Relaxed structures from a DFT study of these cases, among others:
- HfCl4 adsorbed on a full inhibitor layer of aniline (bound by aniline + OH* → C6H6N* + H2O; 3.6 per nm²) on wurtzite CoO(0001) with 5.7 bridging OH per nm² (a model of cobalt's native oxide)
- the reaction HfCl4 → HfCl3* + Cl* at a full inhibitor layer of aniline (bound by aniline + OH* → C6H6N* + H2O; 3.6 per nm²) on wurtzite CoO(0001) with 5.7 bridging OH per nm² (a model of cobalt's native oxide)
- the reaction O-H* + HfCl4 → O-HfCl3* + HCl at a full inhibitor layer of aniline (bound by aniline + OH* → C6H6N* + H2O; 3.6 per nm²) on wurtzite CoO(0001) with 5.7 bridging OH per nm² (a model of cobalt's native oxide)
- the reaction HfCl4 → HfCl4* (between the inhibitors) at a full inhibitor layer of aniline (bound by aniline + OH* → C6H6N* + H2O; 3.6 per nm²) on wurtzite CoO(0001) with 5.7 bridging OH per nm² (a model of cobalt's native oxide)
- the reaction [C6H5N]H* + HfCl4 → [C6H5N]HfCl3* + HCl at a full inhibitor layer of aniline (bound by aniline + OH* → C6H6N* + H2O; 3.6 per nm²) on wurtzite CoO(0001) with 5.7 bridging OH per nm² (a model of cobalt's native oxide)
- HfCl4 adsorbed on a full inhibitor layer of aniline (bound by aniline + OH* → C6H6N* + H2O; 3.6 per nm²), less one molecule per cell, on wurtzite CoO(0001) with 5.7 bridging OH per nm² (a model of cobalt's native oxide)
- the reaction HfCl4 → HfCl3* + Cl* at a full inhibitor layer of aniline (bound by aniline + OH* → C6H6N* + H2O; 3.6 per nm²), less one molecule per cell, on wurtzite CoO(0001) with 5.7 bridging OH per nm² (a model of cobalt's native oxide)
- the reaction O-H* + HfCl4 → O-HfCl3* + HCl at a full inhibitor layer of aniline (bound by aniline + OH* → C6H6N* + H2O; 3.6 per nm²), less one molecule per cell, on wurtzite CoO(0001) with 5.7 bridging OH per nm² (a model of cobalt's native oxide)

They can include metastable forms and reference structures, such as a clean host or a free molecule. Learned potentials proposed many of the starting structures, and made any amorphous part.

A slab (C30Cl4Co48H41HfN5O51), relaxed in r2SCAN+rVV10 with the first 40 atoms held:
180
Lattice="12.7368 0 0 -6.3684 11.0304 0 0 0 30" pbc="T T F"
H 1.754 0.906 6
H 8.122 0.905 6.001
H 0.161 3.662 6
H 6.529 3.664 6.001
H -1.429 6.42 6.001
H 4.937 6.42 6
H -3.023 9.176 6.001
H 3.343 9.177 6.001
O 1.616 0.841 6.953
O 7.983 0.842 6.953
O 4.662 0.851 7.036
O 11.029 0.853 7.035
O 0.023 3.599 6.952
O 3.07 3.609 7.035
O 6.391 3.6 6.953
O 9.437 3.61 7.036
O -1.568 6.356 6.953
O 1.477 6.366 7.035
O 4.799 6.357 6.953
O 7.845 6.368 7.035
O -3.161 9.113 6.953
O -0.115 9.124 7.035
O 3.206 9.114 6.953
O 6.253 9.125 7.036
Co -0.131 1.685 7.573
Co 6.237 1.686 7.574
Co -1.722 4.443 7.574
Co 4.645 4.444 7.575
Co -3.314 7.199 7.574
Co 3.053 7.201 7.575
Co -4.906 9.958 7.574
Co 1.461 9.959 7.574
Co 3.227 1.888 7.74
Co 9.595 1.89 7.74
Co 1.635 4.645 7.739
Co 8.002 4.647 7.74
Co 0.044 7.403 7.741
Co 6.411 7.405 7.74
Co -1.549 10.16 7.74
Co 4.818 10.162 7.739
O -0.145 1.839 9.538
O 6.348 1.853 9.514
O -1.675 4.557 9.546
O -3.117 7.431 9.477
O 3.251 7.394 9.506
O 1.567 10.019 9.536
O -4.861 10.137 9.527
O 4.671 4.582 9.551
O 3.171 1.821 9.702
O 9.497 1.841 9.69
O 1.53 4.522 9.684
O 7.95 4.624 9.676
O 0 7.347 9.667
O 6.381 7.4 9.693
O -1.522 10.136 9.682
O 4.81 10.137 9.722
Co 7.896 0.842 10.146
Co 6.307 3.692 10.142
Co 1.65 6.428 10.116
Co -3.21 9.275 10.102
Co 1.464 0.954 10.153
Co -1.621 6.404 10.184
Co 4.784 6.422 10.21
Co 8.046 6.513 10.193
Co -0.114 3.636 10.277
Co 3.185 9.203 10.258
Co 4.801 0.939 10.356
Co 11.064 0.938 10.439
Co 3.127 3.658 10.385
Co 9.504 3.671 10.389
Co 0.008 9.169 10.416
Co 6.379 9.222 10.449
O 1.81 6.476 12.025
O -3.273 9.334 12.003
O 7.884 0.601 12.063
O 1.405 1.073 12.084
O 6.367 3.718 12.078
O -1.545 6.326 12.108
O 8.256 6.616 12.106
O -0.072 3.651 12.239
O 4.947 6.373 12.164
O 3.287 9.183 12.213
O 4.881 0.958 12.303
O 10.899 0.969 12.401
O 9.353 3.64 12.363
O 3.049 3.659 12.415
O -0.116 9.031 12.374
O 6.391 9.159 12.466
Co 6.546 1.863 12.701
Co 4.748 4.555 12.743
Co 3.375 7.349 12.718
Co -2.926 7.597 12.726
Co 3.121 1.74 12.782
Co -1.703 4.511 12.798
Co 7.855 4.826 12.798
Co 0.115 7.122 12.82
Co -4.784 10.284 12.767
Co 1.451 4.739 12.866
Co 6.572 7.223 12.91
Co 1.573 9.861 12.857
Co 9.2 1.725 12.989
Co -0.11 1.873 13.038
Co -1.757 10.075 13.117
Co 4.776 10.17 13.081
O 3.012 0.121 13.984
H 5.618 3.634 14.181
H -2.138 5.881 14.347
N 0.567 5.889 14.348
N 7.723 2.221 14.363
N 7.15 5.847 14.391
N -2.048 8.391 14.376
H 7.999 3.186 14.549
H 5.982 0.2 14.574
H -1.118 8.02 14.578
N -0.454 1.432 14.841
H -4.623 9.072 14.787
O 1.847 9.709 14.803
H 2.839 0.19 14.934
H 1.385 6.223 14.862
H 7.863 6.391 14.883
H 11.303 1.229 15.023
C 5.331 4.333 14.975
C -1.672 5.133 14.993
Cl 3.545 6.997 14.958
O 4.61 9.838 15.027
H 2.036 2.198 15.192
C -0.287 5.241 15.245
H 1.145 10.22 15.247
C 6.251 5.338 15.335
C 6.197 0.691 15.526
C 7.082 1.777 15.54
H 5.419 10.122 15.475
H 3.701 3.096 15.563
C -2.744 8.376 15.598
H 9.165 4.457 15.706
C -4.082 8.778 15.687
C 4.359 3.897 15.87
C -2.505 4.452 15.893
C 0.267 1.32 16.004
C 1.612 1.716 16.071
C 0.211 4.674 16.425
Hf 3.132 9.124 16.357
H 1.268 4.774 16.646
H -1.486 10.433 16.631
C 5.545 0.259 16.676
C 6.215 5.806 16.65
H -1.076 7.629 16.73
C 7.222 2.463 16.751
H 7.868 3.331 16.798
C -2.108 7.958 16.775
C -4.727 8.839 16.912
C -1.99 3.861 17.027
H 6.93 6.557 16.967
H 6.986 9.18 16.964
C 4.282 4.432 17.142
H 11.378 0.568 17.197
C -0.306 0.816 17.187
C 2.354 1.562 17.232
H 3.394 1.856 17.25
C -0.626 4.008 17.299
Cl 1.378 7.828 17.384
Cl 9.058 0.085 17.539
C 5.248 5.355 17.534
H 10.107 3.318 17.712
H 3.526 4.096 17.84
C 5.726 0.939 17.872
C 6.549 2.058 17.89
C -2.767 7.994 17.995
Cl 4.801 8.517 17.973
C -4.078 8.45 18.077
H -0.209 3.577 18.201
C 0.433 0.677 18.349
C 1.777 1.033 18.383
H 5.234 5.751 18.541
H 5.222 0.604 18.77
H 6.687 2.617 18.808
H -2.239 7.67 18.885
H -4.596 8.501 19.027
H -0.053 0.275 19.231
H 2.365 0.907 19.284

A slab (C30Cl4Co48H41HfN5O51), relaxed in r2SCAN+rVV10 with the first 40 atoms held:
180
Lattice="12.7368 0 0 -6.3684 11.0304 0 0 0 30" pbc="T T F"
H 1.754 0.906 6
H 8.122 0.905 6.001
H 0.161 3.662 6
H 6.529 3.664 6.001
H -1.429 6.42 6.001
H 4.937 6.42 6
H -3.023 9.176 6.001
H 3.343 9.177 6.001
O 1.616 0.841 6.953
O 7.983 0.842 6.953
O 4.662 0.851 7.036
O 11.029 0.853 7.035
O 0.023 3.599 6.952
O 3.07 3.609 7.035
O 6.391 3.6 6.953
O 9.437 3.61 7.036
O -1.568 6.356 6.953
O 1.477 6.366 7.035
O 4.799 6.357 6.953
O 7.845 6.368 7.035
O -3.161 9.113 6.953
O -0.115 9.124 7.035
O 3.206 9.114 6.953
O 6.253 9.125 7.036
Co -0.131 1.685 7.573
Co 6.237 1.686 7.574
Co -1.722 4.443 7.574
Co 4.645 4.444 7.575
Co -3.314 7.199 7.574
Co 3.053 7.201 7.575
Co -4.906 9.958 7.574
Co 1.461 9.959 7.574
Co 3.227 1.888 7.74
Co 9.595 1.89 7.74
Co 1.635 4.645 7.739
Co 8.002 4.647 7.74
Co 0.044 7.403 7.741
Co 6.411 7.405 7.74
Co -1.549 10.16 7.74
Co 4.818 10.162 7.739
O -0.145 1.84 9.537
O 6.348 1.848 9.515
O -1.677 4.555 9.548
O -3.12 7.426 9.478
O 3.252 7.393 9.505
O 1.564 10.016 9.536
O -4.864 10.133 9.527
O 4.671 4.578 9.552
O 3.171 1.818 9.702
O 9.494 1.84 9.691
O 1.531 4.519 9.682
O 7.948 4.622 9.677
O -0.004 7.346 9.667
O 6.384 7.398 9.693
O -1.528 10.135 9.683
O 4.809 10.133 9.722
Co 7.896 0.837 10.148
Co 1.463 0.951 10.149
Co 6.306 3.688 10.144
Co 1.648 6.427 10.107
Co -3.214 9.27 10.102
Co -1.622 6.401 10.185
Co 4.786 6.42 10.204
Co 8.044 6.509 10.199
Co -0.113 3.636 10.276
Co 3.183 9.202 10.257
Co 4.8 0.936 10.358
Co 11.063 0.936 10.432
Co 3.126 3.654 10.385
Co 9.501 3.67 10.393
Co 0.004 9.169 10.413
Co 6.377 9.219 10.453
O 1.805 6.475 12.016
O -3.28 9.335 12.003
O 7.886 0.593 12.065
O 1.403 1.069 12.078
O 6.368 3.715 12.08
O -1.548 6.326 12.11
O 8.253 6.614 12.112
O -0.076 3.651 12.237
O 4.948 6.365 12.157
O 3.275 9.182 12.212
O 4.882 0.964 12.306
O 10.899 0.962 12.392
O 9.358 3.638 12.367
O 3.045 3.657 12.413
O -0.119 9.032 12.37
O 6.383 9.158 12.47
Co 6.555 1.861 12.701
Co 4.747 4.547 12.738
Co 3.374 7.344 12.7
Co -2.929 7.598 12.725
Co 3.117 1.738 12.778
Co -1.704 4.512 12.806
Co 7.856 4.822 12.806
Co 0.114 7.122 12.815
Co -4.791 10.283 12.772
Co 1.449 4.739 12.862
Co 6.565 7.219 12.912
Co 1.568 9.856 12.87
Co 9.205 1.716 12.986
Co -0.113 1.873 13.029
Co -1.762 10.078 13.111
Co 4.764 10.166 13.085
O 3.001 0.123 13.986
H 5.621 3.619 14.188
N 0.564 5.889 14.341
N 7.744 2.217 14.365
N 7.141 5.84 14.395
H -2.143 5.919 14.355
N -2.041 8.398 14.37
H 5.965 0.226 14.57
H 8.037 3.176 14.552
H -1.108 8.031 14.567
N -0.473 1.42 14.825
H -4.621 9.041 14.786
O 1.808 9.681 14.822
H 2.829 0.184 14.937
H 1.381 6.217 14.859
H 7.848 6.39 14.887
Cl 3.552 6.993 14.935
H 11.283 1.208 14.99
C 5.328 4.318 14.979
C -1.685 5.162 14.995
O 4.573 9.846 15.032
H 2.015 2.176 15.211
C -0.296 5.243 15.236
C 6.239 5.331 15.336
H 1.119 10.211 15.262
C 6.184 0.716 15.522
C 7.091 1.784 15.539
H 5.384 10.115 15.487
H 3.698 3.076 15.564
C -2.726 8.394 15.598
H 9.146 4.514 15.718
C -4.07 8.776 15.689
C 4.348 3.885 15.868
C -2.522 4.488 15.896
C 0.228 1.313 15.999
C 1.574 1.705 16.087
C 0.202 4.655 16.405
Hf 3.112 9.097 16.363
H 1.263 4.732 16.616
C 6.19 5.81 16.647
H -1.545 10.5 16.617
C 5.507 0.309 16.666
C 7.238 2.47 16.749
H -1.035 7.7 16.732
H 7.902 3.323 16.798
C -2.073 8.011 16.778
C -4.706 8.854 16.917
C -2.008 3.88 17.022
H 6.897 6.569 16.962
H 7.003 9.183 16.97
C 4.256 4.434 17.133
H 11.314 0.579 17.17
C -0.369 0.821 17.176
C 2.292 1.563 17.264
H 3.333 1.856 17.297
C -0.639 4 17.283
Cl 1.426 7.719 17.399
C 5.214 5.366 17.525
Cl 8.984 0.02 17.583
H 10.087 3.344 17.71
H 3.491 4.109 17.826
C 5.692 0.989 17.861
C 6.543 2.087 17.883
C -2.724 8.06 18.002
Cl 4.819 8.533 17.955
C -4.041 8.499 18.084
H -0.221 3.554 18.177
C 0.35 0.688 18.353
C 1.692 1.044 18.408
H 5.188 5.773 18.527
H 5.168 0.673 18.754
H 6.684 2.647 18.8
H -2.184 7.765 18.894
H -4.551 8.563 19.037
H -0.153 0.294 19.229
H 2.263 0.927 19.321

A slab (C30Co48H41N5O51), relaxed in r2SCAN+rVV10 with the first 40 atoms held:
175
Lattice="12.7368 0 0 -6.3684 11.0304 0 0 0 27.5" pbc="T T F"
H 1.754 0.906 6
H 8.122 0.905 6.001
H 0.161 3.662 6
H 6.529 3.664 6.001
H -1.429 6.42 6.001
H 4.937 6.42 6
H -3.023 9.176 6.001
H 3.343 9.177 6.001
O 1.616 0.841 6.953
O 7.983 0.842 6.953
O 4.662 0.851 7.036
O 11.029 0.853 7.035
O 0.023 3.599 6.952
O 3.07 3.609 7.035
O 6.391 3.6 6.953
O 9.437 3.61 7.036
O -1.568 6.356 6.953
O 1.477 6.366 7.035
O 4.799 6.357 6.953
O 7.845 6.368 7.035
O -3.161 9.113 6.953
O -0.115 9.124 7.035
O 3.206 9.114 6.953
O 6.253 9.125 7.036
Co -0.131 1.685 7.573
Co 6.237 1.686 7.574
Co -1.722 4.443 7.574
Co 4.645 4.444 7.574
Co -3.314 7.199 7.574
Co 3.053 7.201 7.574
Co -4.906 9.958 7.574
Co 1.461 9.959 7.574
Co 3.227 1.888 7.74
Co 9.595 1.89 7.74
Co 1.635 4.645 7.739
Co 8.002 4.647 7.74
Co 0.044 7.403 7.741
Co 6.411 7.405 7.739
Co -1.549 10.16 7.74
Co 4.818 10.162 7.739
O -0.062 1.835 9.542
O 6.354 1.891 9.501
O 4.696 4.517 9.542
O 3.219 7.349 9.482
O -3.179 7.374 9.529
O 1.502 10.047 9.525
O -4.786 10.15 9.523
O -1.657 4.57 9.561
O 3.151 1.825 9.7
O 9.51 1.86 9.671
O 1.561 4.551 9.694
O 7.944 4.614 9.698
O -0.022 7.347 9.701
O 6.361 7.408 9.681
O -1.562 10.092 9.7
O 4.788 10.152 9.667
Co 7.902 0.883 10.111
Co 4.769 6.374 10.118
Co 3.16 9.2 10.092
Co 6.318 3.687 10.25
Co -1.645 6.403 10.249
Co 1.632 6.439 10.193
Co -3.231 9.213 10.221
Co 1.503 0.925 10.262
Co 4.805 0.941 10.251
Co -0.077 3.642 10.261
Co 7.977 6.483 10.277
Co 6.39 9.277 10.344
Co 11.096 0.96 10.371
Co 3.141 3.651 10.407
Co 9.513 3.671 10.405
Co -0.01 9.168 10.445
O 7.865 0.677 12.007
O 4.878 6.227 12.044
O 3.23 9.086 11.99
O 1.813 6.482 12.118
O -3.22 9.218 12.148
O 1.491 0.966 12.219
O 4.903 0.993 12.192
O -0.032 3.623 12.229
O 6.372 3.659 12.198
O -1.574 6.353 12.213
O 7.941 6.563 12.236
O 10.952 0.928 12.278
O 6.426 9.374 12.289
O 3.049 3.631 12.43
O 9.405 3.598 12.373
O -0.06 9.079 12.483
Co 3.417 7.338 12.696
Co 6.274 7.453 12.688
Co 1.677 9.944 12.741
Co 3.175 1.731 12.818
Co 6.535 1.807 12.826
Co -1.678 4.507 12.767
Co 4.763 4.505 12.844
Co 1.467 4.708 12.908
Co 7.882 4.732 12.915
Co 0.11 7.151 12.861
Co -3.14 7.409 12.862
Co -1.68 10.171 12.89
Co -0.118 1.78 12.957
Co 4.693 10.087 13.001
Co 9.247 1.637 13.085
Co -4.71 10.214 13.083
O 4.781 8.102 13.977
O 3.342 0.159 14.077
O 3.041 10.698 14.076
H -0.999 3.794 14.417
N 0.711 5.88 14.408
H 7.488 8.249 14.39
N 7.675 2.101 14.472
H 7.765 3.093 14.707
H 5.493 3.367 14.655
N -2.685 7.802 14.682
H 11.102 1.046 14.813
N -0.698 1.439 14.751
N 7.485 5.164 14.802
H 0.384 10.618 14.773
H 1.481 6.378 14.853
H 4.832 7.822 14.899
H 3.262 0.11 15.037
C 5.203 4.358 15.011
H 2.84 10.627 15.015
C -1.252 4.63 15.091
H -1.838 7.486 15.139
C -4.782 8.88 15.147
H 8.133 5.839 15.205
H 1.716 2.301 15.275
H 3.158 3.782 15.319
C 6.262 5.268 15.358
C -0.27 5.602 15.355
C -3.435 8.585 15.493
C 3.917 4.517 15.559
C 7.013 0.087 15.705
C 7.465 1.417 15.673
H 6.104 9.816 15.709
H 9.726 3.626 15.753
C -0.233 1.778 15.991
C -2.308 4.421 15.971
C 7.14 9.652 15.985
C 1.078 2.259 16.157
C 5.943 6.266 16.321
C 3.617 5.56 16.416
C -0.36 6.303 16.568
H 6.732 6.933 16.654
C -2.946 9.155 16.692
H 2.624 5.658 16.836
C 4.664 6.406 16.82
H 0.408 7.032 16.811
C 7.697 2.043 16.911
H 7.986 3.089 16.921
H 0.204 9.391 16.88
C 0.527 10.426 16.902
H 10.675 1.325 17.045
H -1.919 8.966 16.976
C 11.699 1.679 17.145
C -2.424 5.172 17.13
C -5.091 10.192 17.154
C 1.56 2.621 17.404
C -1.419 6.086 17.438
H 2.582 2.972 17.503
H 4.47 7.186 17.55
C -3.759 9.933 17.494
H 9.488 5.011 17.814
H -5.706 10.813 17.789
C 7.172 0.016 18.115
C 7.552 1.355 18.106
C -0.553 2.051 18.387
H -1.467 6.646 18.365
H -3.351 10.36 18.404
C 0.75 2.524 18.534
H 7.742 1.871 19.04
H 0.708 10.505 19.048
H 11.535 1.974 19.253
H 1.128 2.81 19.507

A slab (C30Co48H41N5O51), relaxed in r2SCAN+rVV10 with the first 40 atoms held:
175
Lattice="12.7368 0 0 -6.3684 11.0304 0 0 0 27.5" pbc="T T F"
H 1.754 0.906 6
H 8.122 0.905 6.001
H 0.161 3.662 6
H 6.529 3.664 6.001
H -1.429 6.42 6.001
H 4.937 6.42 6
H -3.023 9.176 6.001
H 3.343 9.177 6.001
O 1.616 0.841 6.953
O 7.983 0.842 6.953
O 4.662 0.851 7.036
O 11.029 0.853 7.035
O 0.023 3.599 6.952
O 3.07 3.609 7.035
O 6.391 3.6 6.953
O 9.437 3.61 7.036
O -1.568 6.356 6.953
O 1.477 6.366 7.035
O 4.799 6.357 6.953
O 7.845 6.368 7.035
O -3.161 9.113 6.953
O -0.115 9.124 7.035
O 3.206 9.114 6.953
O 6.253 9.125 7.036
Co -0.131 1.685 7.573
Co 6.237 1.686 7.574
Co -1.722 4.443 7.574
Co 4.645 4.444 7.574
Co -3.314 7.199 7.574
Co 3.053 7.201 7.574
Co -4.906 9.958 7.574
Co 1.461 9.959 7.574
Co 3.227 1.888 7.74
Co 9.595 1.89 7.74
Co 1.635 4.645 7.739
Co 8.002 4.647 7.74
Co 0.044 7.403 7.741
Co 6.411 7.405 7.739
Co -1.549 10.16 7.74
Co 4.818 10.162 7.739
O -0.062 1.837 9.541
O 6.357 1.891 9.501
O 4.694 4.518 9.542
O 3.218 7.35 9.482
O -3.18 7.373 9.529
O 1.501 10.047 9.525
O -4.784 10.15 9.522
O -1.657 4.574 9.561
O 3.152 1.827 9.7
O 9.51 1.859 9.672
O 1.562 4.553 9.694
O 7.947 4.616 9.698
O -0.023 7.346 9.702
O 6.361 7.407 9.682
O -1.561 10.093 9.701
O 4.79 10.154 9.667
Co 7.903 0.881 10.114
Co 4.768 6.375 10.118
Co 3.161 9.201 10.089
Co 6.319 3.69 10.242
Co 1.631 6.44 10.195
Co -3.229 9.211 10.221
Co 1.504 0.926 10.258
Co 4.806 0.942 10.25
Co -0.078 3.645 10.257
Co -1.646 6.406 10.254
Co 7.977 6.484 10.279
Co 6.392 9.277 10.342
Co 11.096 0.961 10.373
Co 3.141 3.651 10.409
Co 9.515 3.672 10.402
Co -0.009 9.167 10.445
O 7.863 0.674 12.01
O 4.869 6.231 12.045
O 3.228 9.089 11.986
O 1.807 6.484 12.122
O -3.216 9.207 12.148
O 1.494 0.966 12.214
O 4.902 0.998 12.193
O -0.034 3.624 12.224
O 6.37 3.674 12.189
O -1.578 6.359 12.22
O 7.934 6.562 12.238
O 10.953 0.931 12.281
O 6.427 9.373 12.287
O 3.048 3.631 12.432
O 9.406 3.598 12.371
O -0.06 9.077 12.484
Co 3.409 7.344 12.7
Co 6.268 7.452 12.686
Co 3.175 1.73 12.818
Co 6.537 1.828 12.808
Co -1.678 4.511 12.762
Co 4.761 4.51 12.849
Co 1.682 9.941 12.757
Co 1.465 4.706 12.906
Co 7.883 4.731 12.918
Co 0.107 7.15 12.874
Co -3.149 7.404 12.879
Co -1.681 10.171 12.876
Co -0.113 1.783 12.954
Co 4.695 10.088 12.997
Co 9.246 1.64 13.081
Co -4.707 10.212 13.074
O 4.777 8.107 13.976
O 3.331 0.14 14.076
O 3.05 10.696 14.082
H -1.012 3.788 14.397
N 0.707 5.869 14.413
H 7.468 8.285 14.374
N 7.671 2.099 14.466
H 0.251 10.674 14.604
H 7.764 3.079 14.743
H 5.489 3.36 14.655
N -2.726 7.757 14.716
H 11.116 1.06 14.818
N -0.679 1.437 14.752
N 7.487 5.152 14.807
H 1.481 6.357 14.862
H 4.83 7.836 14.901
H 3.254 0.08 15.036
C 5.202 4.352 15.01
H 2.852 10.62 15.022
C -1.259 4.616 15.083
H 8.135 5.826 15.211
H -1.886 7.425 15.177
C -4.806 8.877 15.165
H 1.755 2.257 15.271
H 3.154 3.782 15.317
C 6.263 5.259 15.36
C -0.269 5.577 15.361
C -3.475 8.535 15.533
C 6.925 0.049 15.567
C 7.447 1.35 15.626
C 3.916 4.515 15.558
H 9.712 3.617 15.727
H 6.092 9.845 15.707
C -0.202 1.766 15.991
C -2.313 4.399 15.962
C 7.117 9.644 16.004
C 1.118 2.223 16.154
C 5.945 6.259 16.323
C 3.618 5.557 16.415
C -0.347 6.25 16.591
H 0.041 9.29 16.602
H 6.735 6.923 16.655
C 0.42 10.3 16.704
H 2.625 5.657 16.837
C 4.666 6.402 16.821
H 0.428 6.967 16.847
C -3.007 9.05 16.765
C 7.738 1.865 16.902
H 10.703 1.343 17.049
H 8.091 2.887 16.987
C 11.732 1.68 17.148
C -2.419 5.125 17.138
H -1.998 8.811 17.077
C -5.132 10.135 17.202
C 1.611 2.571 17.401
H 2.639 2.904 17.497
C -1.402 6.019 17.462
H 4.472 7.184 17.548
C -3.817 9.827 17.568
H 9.494 4.957 17.821
H -5.745 10.757 17.837
C 7.575 1.091 18.042
C 0.753 10.809 17.955
C -0.509 2.04 18.389
H -1.438 6.554 18.405
C 0.803 2.487 18.533
H -3.424 10.208 18.505
H 0.645 10.203 18.846
H 7.813 1.519 19.009
H 11.58 1.974 19.257
H 1.189 2.765 19.506

A slab (C30Cl4Co48H41HfN5O51), relaxed in r2SCAN+rVV10 with the first 40 atoms held:
180
Lattice="12.7368 0 0 -6.3684 11.0304 0 0 0 30" pbc="T T F"
H 1.754 0.906 6
H 8.122 0.905 6.001
H 0.161 3.662 6
H 6.529 3.664 6.001
H -1.429 6.42 6.001
H 4.937 6.42 6
H -3.023 9.176 6.001
H 3.343 9.177 6.001
O 1.616 0.841 6.953
O 7.983 0.842 6.953
O 4.662 0.851 7.036
O 11.029 0.853 7.035
O 0.023 3.599 6.952
O 3.07 3.609 7.035
O 6.391 3.6 6.953
O 9.437 3.61 7.036
O -1.568 6.356 6.953
O 1.477 6.366 7.035
O 4.799 6.357 6.953
O 7.845 6.368 7.035
O -3.161 9.113 6.953
O -0.115 9.124 7.035
O 3.206 9.114 6.953
O 6.253 9.125 7.036
Co -0.131 1.685 7.573
Co 6.237 1.686 7.574
Co -1.722 4.443 7.574
Co 4.645 4.444 7.575
Co -3.314 7.199 7.574
Co 3.053 7.201 7.575
Co -4.906 9.958 7.574
Co 1.461 9.959 7.574
Co 3.227 1.888 7.74
Co 9.595 1.89 7.74
Co 1.635 4.645 7.739
Co 8.002 4.647 7.74
Co 0.044 7.403 7.741
Co 6.411 7.405 7.74
Co -1.549 10.16 7.74
Co 4.818 10.162 7.739
O -0.11 1.846 9.524
O 6.365 1.844 9.523
O -1.673 4.556 9.54
O -3.194 7.39 9.506
O 3.246 7.371 9.511
O 1.533 10.003 9.542
O -4.814 10.176 9.5
O 4.697 4.584 9.561
O 3.224 1.837 9.699
O 9.46 1.832 9.68
O 1.567 4.513 9.686
O 7.928 4.64 9.688
O -0.039 7.312 9.668
O 6.353 7.399 9.695
O -1.552 10.111 9.68
O 4.731 10.165 9.7
Co 1.513 0.986 10.135
Co 1.631 6.422 10.111
Co -3.222 9.24 10.135
Co 7.887 0.814 10.196
Co -0.096 3.648 10.247
Co 6.31 3.674 10.192
Co -1.671 6.395 10.206
Co 4.771 6.409 10.253
Co 7.983 6.504 10.299
Co 3.142 9.175 10.261
Co 6.363 9.273 10.285
Co 4.826 0.914 10.36
Co 11.067 0.99 10.39
Co 3.164 3.66 10.412
Co 9.491 3.669 10.354
Co -0.025 9.139 10.408
O 1.775 6.459 12.023
O -3.295 9.263 12.037
O 7.938 0.525 12.114
O 1.517 1.11 12.055
O 6.371 3.655 12.136
O -1.668 6.296 12.138
O -0.061 3.661 12.201
O 4.927 6.353 12.227
O 3.255 9.115 12.219
O 4.93 0.884 12.303
O 11 1.117 12.338
O 9.348 3.616 12.311
O 8.023 6.624 12.252
O 6.383 9.385 12.25
O 3.119 3.659 12.448
O -0.159 8.961 12.358
Co 6.58 1.795 12.748
Co 3.212 1.731 12.79
Co -1.718 4.457 12.777
Co 1.475 4.698 12.837
Co 0.041 7.042 12.794
Co 3.325 7.288 12.786
Co -3.075 7.533 12.815
Co 6.402 7.509 12.849
Co -4.747 10.331 12.769
Co 4.746 10.269 12.823
Co 4.827 4.537 12.866
Co 7.853 4.769 12.863
Co 1.524 9.801 12.909
Co 9.238 1.736 13.012
Co 0.029 1.91 13.036
Co -1.743 9.984 13.139
O 3.072 0.077 13.989
N 0.52 5.795 14.307
N 7.734 2.105 14.386
H 5.513 3.479 14.441
H -2.191 5.594 14.408
N -2.085 8.271 14.416
H -1.184 7.8 14.527
H 5.448 0.753 14.721
H 7.888 3.071 14.682
N 7.523 5.266 14.714
O 3.214 6.772 14.739
H 1.353 6.148 14.779
O 1.504 8.991 14.756
H 2.868 0.15 14.935
N -0.105 1.438 14.855
Cl 3.686 10.753 14.882
H 11.664 1.216 15.049
H 3.864 6.082 14.961
Cl 5.694 8.247 14.955
C 5.336 4.303 15.146
C -1.642 4.916 15.075
H 8.177 5.925 15.133
H -4.536 9.134 15.088
C -0.257 5.11 15.245
H 0.671 9.064 15.242
H 2.412 2.114 15.265
C 7.345 1.361 15.535
C 6.461 5.095 15.53
C 6.136 0.657 15.56
H 3.407 3.554 15.707
C -2.66 8.277 15.703
H 9.282 4.137 15.922
Hf 3.187 8.468 15.857
C -3.949 8.768 15.925
C 0.593 1.309 16.024
C -2.383 4.226 16.047
C 4.232 4.181 16.01
C 1.942 1.678 16.142
C 0.341 4.595 16.402
H 1.406 4.736 16.54
C 8.142 1.322 16.684
H 9.084 1.857 16.684
H -0.948 7.382 16.659
H -1.566 10.42 16.671
C -0.613 10.936 16.669
C 6.399 5.722 16.8
C -1.948 7.777 16.804
H 11.66 0.537 17.144
H 7.243 6.327 17.114
C -0.033 0.82 17.191
C -1.773 3.742 17.186
C 4.179 4.847 17.215
C -4.5 8.781 17.199
C 2.636 1.556 17.339
H 7.232 9.162 17.332
H 3.676 1.858 17.388
C -0.404 3.948 17.365
Cl 1.596 7.511 17.364
C 5.294 5.606 17.609
C 7.771 0.566 17.788
Cl 4.354 9.131 17.84
C 0.214 10.871 17.783
H 10.385 3.234 17.948
H 3.314 4.762 17.86
C -2.499 7.794 18.076
H 0.089 3.579 18.256
C -3.778 8.303 18.286
C 0.659 0.701 18.382
C 2.002 1.061 18.473
H 5.282 6.119 18.564
H -0.069 10.269 18.637
H 8.425 0.527 18.651
H -1.919 7.404 18.905
H 0.14 0.311 19.252
H -4.209 8.322 19.279
H 2.545 0.956 19.404
